Relaxed structures from a DFT study of the reaction Cu(acac)2* → Cu(CH3C(O)CHC(CH2)O)(acac)* + H* on Al-terminated θ-CuAl2(001) precovered with 2.7 CH3CH(CH2)CH3 per nm²

They can include metastable forms and reference structures, such as a clean host or a free molecule. Learned potentials proposed many of the starting structures, and made any amorphous part.

A slab (Al80C20Cu30H45), relaxed in rev-vdW-DF2 with the first 60 atoms held:
175
Lattice="13.5152 0 0 0 13.5152 0 0 0 25" pbc="T T F"
Al 2.275 0.068 6
Al 5.474 0.428 6
Al 13.447 2.275 6
Al 3.131 2.635 6
Al 7.681 2.771 6
Al 10.88 3.131 6
Al 5.338 4.978 6
Al 8.537 5.338 6
Al 13.087 5.474 6
Al 2.771 5.834 6
Al 10.744 7.681 6
Al 0.428 8.041 6
Al 4.978 8.177 6
Al 8.177 8.537 6
Al 2.635 10.384 6
Al 5.834 10.744 6
Al 10.384 10.88 6
Al 0.068 11.24 6
Al 8.041 13.087 6
Al 11.24 13.447 6
Cu 0 0 7.218
Cu 9.461 1.352 7.218
Cu 5.406 2.703 7.218
Cu 1.352 4.055 7.218
Cu 10.812 5.406 7.218
Cu 6.758 6.758 7.218
Cu 2.703 8.109 7.218
Cu 12.164 9.461 7.218
Cu 8.109 10.812 7.218
Cu 4.055 12.164 7.218
Al 3.987 0.924 8.435
Al 7.186 1.284 8.435
Al 11.736 1.419 8.435
Al 1.419 1.779 8.435
Al 9.393 3.627 8.435
Al 12.591 3.987 8.435
Al 3.627 4.122 8.435
Al 6.826 4.482 8.435
Al 1.284 6.33 8.435
Al 4.482 6.69 8.435
Al 9.033 6.826 8.435
Al 12.232 7.186 8.435
Al 6.69 9.033 8.435
Al 9.889 9.393 8.435
Al 0.924 9.529 8.435
Al 4.122 9.889 8.435
Al 12.096 11.736 8.435
Al 1.779 12.096 8.435
Al 6.33 12.232 8.435
Al 9.529 12.591 8.435
Cu 0 0 9.653
Cu 9.461 1.352 9.653
Cu 5.406 2.703 9.653
Cu 1.352 4.055 9.653
Cu 10.812 5.406 9.653
Cu 6.758 6.758 9.653
Cu 2.703 8.109 9.653
Cu 12.164 9.461 9.653
Cu 8.109 10.812 9.653
Cu 4.055 12.164 9.653
Al 2.295 0.104 10.804
Al 5.502 0.435 10.785
Al 13.429 2.3 10.779
Al 10.902 3.134 10.79
Al 5.316 4.971 10.787
Al 8.513 5.278 10.786
Al 2.796 5.812 10.761
Al 10.676 7.705 10.78
Al 4.985 8.178 10.831
Al 2.631 10.366 10.826
Al 5.847 10.725 10.831
Al 10.398 10.921 10.789
Al 0.104 11.214 10.798
Al 8.024 13.109 10.792
Al 3.157 2.686 10.915
Al 7.654 2.708 10.918
Al 13.105 5.45 10.878
Al 0.448 8.041 10.86
Al 8.104 8.565 10.887
Al 11.238 13.47 10.854
Cu 1.353 4.029 12.149
Cu 10.851 5.398 12.137
Cu 2.718 8.123 12.132
Cu 12.205 9.463 12.126
Cu 8.091 10.818 12.124
Cu 4.067 12.137 12.113
Cu 13.503 13.506 12.117
Cu 9.452 1.361 12.155
Cu 5.403 2.704 12.169
Cu 6.721 6.798 12.156
Al 1.454 1.72 13.043
Al 11.833 1.681 13.004
Al 4.382 6.41 13
Al 9.048 6.858 13.03
Al 12.324 7.173 13.008
Al 9.904 9.371 13.045
Al 4.335 9.811 13.017
Al 1.724 11.904 12.998
Al 6.405 12.471 13.007
Al 3.972 0.878 13.075
Al 9.373 3.67 13.068
Al 6.859 4.509 13.064
Al 1.351 6.304 13.072
Al 12.042 11.742 13.076
Al 9.546 12.584 13.074
Al 6.935 8.979 13.531
Al 0.882 9.286 13.5
Al 7.277 1.511 13.557
Al 3.534 3.863 13.582
Al 12.684 4.242 13.561
H 9.604 0.407 15.484
C 7.262 1.924 15.537
C 3.311 3.393 15.54
H 10.293 5.463 15.498
H 3.204 8.075 15.467
C 0.723 9.305 15.51
C 7.145 9.314 15.511
H 7.415 10.389 15.525
H 2.378 2.802 15.613
H 6.604 2.807 15.647
C 12.895 4.484 15.556
H 12.525 6.617 15.584
H 9.205 2.871 15.672
H 0.471 4.417 15.72
H 7.415 6.552 15.712
H 13.437 10.052 15.681
H 2.522 10.499 15.724
H 4.122 2.695 15.828
H 5.02 5.587 15.775
H 0.335 8.347 15.899
H 9.081 8.415 15.865
H 6.127 9.254 15.942
H 6.723 1.087 16.024
H 12.463 3.581 16.031
H 2.558 5.325 16.158
C 12.334 5.738 16.242
C 8.583 2.171 16.278
C 1.987 9.704 16.289
C 10.825 5.644 16.448
C 2.939 8.516 16.443
C 8.111 8.514 16.394
C 9.384 0.882 16.456
C 3.253 4.551 16.548
C 4.62 5.204 16.73
C 7.559 7.113 16.652
H 10.43 6.572 16.886
H 3.874 8.809 16.947
H 10.347 1.067 16.958
H 2.463 7.725 17.047
H 8.817 0.155 17.062
H 5.346 4.476 17.128
H 10.58 4.813 17.13
H 6.577 7.185 17.145
H 8.219 6.519 17.302
H 4.569 6.05 17.433
H 0.599 6.162 17.44
H 7.844 3.821 17.507
H 8.81 10.236 17.544
C 8.34 2.846 17.633
C 13.031 6.027 17.576
H 0.994 11.174 17.567
C 8.383 9.236 17.719
C 1.635 10.285 17.664
H 1.715 3.626 17.801
C 2.715 4.072 17.902
H 12.629 6.939 18.048
H 9.283 3.01 18.18
H 2.54 10.575 18.222
H 7.691 2.215 18.262
H 3.386 3.305 18.323
H 12.883 5.188 18.276
H 9.087 8.669 18.349
H 7.447 9.365 18.288
H 1.089 9.539 18.266
H 2.649 4.9 18.626
